Relaxed structures: Zn0.3125Cd0.6875Se/Zn0.25Mg0.75Se0.5Te0.5 on InP(001)

Each layer is strained to the substrate's lattice, and an alloy is one quasirandom cell.

Bulk Zn0.25Mg0.75Se0.5Te0.5, strained in its (001) plane (12 Mg, 8 Se, 8 Te and 4 Zn atoms), relaxed in r2SCAN+rVV10:
32
Lattice="8.3226 0 0 0 8.3226 0 0 0 12.7767" pbc="T T T"
Mg 4.169 4.105 0.515
Mg 4.331 0.006 0.633
Mg 8.268 4.28 0.633
Zn 8.228 8.284 0.78
Te 2.083 8.275 2.229
Se 6.282 0.007 2.316
Te 2.098 4.218 2.281
Te 6.185 4.115 2.388
Zn 6.269 1.944 3.85
Mg 2.08 2.078 3.929
Mg 6.131 6.363 3.995
Mg 2.193 6.248 4.112
Te 4.259 2.034 5.555
Te 8.246 2.037 5.573
Se 4.199 6.275 5.693
Te 8.286 6.275 5.705
Mg 4.275 4.225 7.231
Mg 4.169 8.256 7.325
Mg 8.16 4.108 7.355
Mg -0.001 0.052 7.468
Se 2.129 0.041 8.898
Se 6.2 0.02 8.894
Se 6.182 4.11 8.944
Te 2.092 4.154 8.927
Zn 6.157 2.041 10.305
Zn 2.169 1.989 10.4
Mg 6.247 6.247 10.385
Mg 2.079 6.41 10.55
Se 4.198 2.016 11.797
Te 8.288 1.995 11.866
Se 4.22 6.259 11.926
Se 8.26 6.372 11.973

A superlattice of the two layers (15 Cd, 18 Mg, 34 Se, 14 Te and 15 Zn atoms), relaxed in r2SCAN:
96
Lattice="8.3226 0 0 0 8.3226 0 0 0 37.3712" pbc="T T T"
Cd 4.226 4.182 0.624
Zn 4.198 8.287 0.714
Zn 8.278 0.018 0.783
Zn 8.236 4.128 0.772
Se 2.1 8.316 2.022
Se 1.997 4.149 2.06
Se 6.217 0.075 2.178
Se 6.302 4.067 2.267
Cd 2.065 6.241 3.642
Zn 6.24 2.049 3.67
Cd 2.092 2.064 3.652
Cd 6.245 6.259 3.753
Se 4.265 2.071 5.144
Se 8.226 2.055 5.128
Se 0.038 6.226 5.309
Se 4.112 6.23 5.297
Cd 0.018 0.044 6.822
Cd 4.131 0.042 6.835
Cd 0.02 4.077 6.828
Cd 4.136 4.096 6.841
Se 6.245 4.149 8.409
Se 6.247 8.318 8.391
Se 2.062 0.113 8.486
Se 2.074 4.022 8.505
Zn 2.057 2.055 9.991
Cd 6.272 2.064 10.002
Cd 2.061 6.238 9.967
Cd 6.274 6.242 9.99
Se 4.051 1.983 11.419
Se 0.117 2.089 11.51
Se 0.004 6.223 11.637
Se 4.169 6.32 11.556
Zn 0.027 0.032 12.893
Zn 4.157 0.034 12.898
Zn 0.032 4.118 12.943
Cd 4.146 4.104 12.987
Se 2.085 0.005 14.241
Se 6.259 0.14 14.235
Se 6.38 4.026 14.401
Se 1.956 4.159 14.438
Cd 6.282 6.299 15.743
Zn 6.309 2.027 15.827
Cd 2.029 2.002 15.949
Cd 2.027 6.324 15.944
Se 4.318 2.048 17.277
Se 8.172 1.965 17.443
Se 4.224 6.273 17.388
Se 8.24 6.358 17.516
Mg 4.237 4.131 18.748
Mg 8.251 4.149 18.799
Mg 4.337 0.035 18.852
Zn 8.209 0.013 18.989
Te 2.101 4.216 20.432
Te 2.074 8.308 20.41
Se 6.276 0.037 20.531
Te 6.225 4.145 20.623
Zn 6.26 1.969 22.061
Mg 2.075 2.101 22.108
Mg 6.159 6.405 22.193
Mg 2.186 6.26 22.255
Te 4.242 2.03 23.743
Te 8.253 2.034 23.765
Se 4.193 6.284 23.839
Te 8.31 6.277 23.882
Mg 4.29 4.239 25.366
Mg 8.183 4.113 25.522
Mg 4.161 8.241 25.491
Mg 0 0.041 25.643
Se 2.128 0.024 27.061
Se 6.194 0.023 27.051
Se 6.188 4.127 27.088
Te 2.117 4.157 27.07
Zn 2.172 1.99 28.528
Zn 6.155 2.055 28.453
Mg 6.232 6.256 28.536
Mg 2.076 6.389 28.7
Se 4.194 2.032 29.944
Te 8.293 2.025 29.999
Se 4.214 6.276 30.083
Se 8.255 6.355 30.101
Mg 4.186 4.118 31.433
Mg 4.322 0.034 31.557
Mg 8.297 4.294 31.574
Zn 8.214 8.288 31.639
Te 2.05 8.28 33.107
Se 6.296 0.023 33.201
Te 2.125 4.242 33.221
Te 6.2 4.12 33.302
Zn 6.294 1.946 34.757
Mg 2.015 2.064 34.805
Mg 6.143 6.389 34.865
Mg 2.168 6.305 35.026
Te 4.231 1.935 36.372
Te 8.237 2.06 36.529
Se 4.21 6.378 36.533
Te 8.257 6.243 36.616
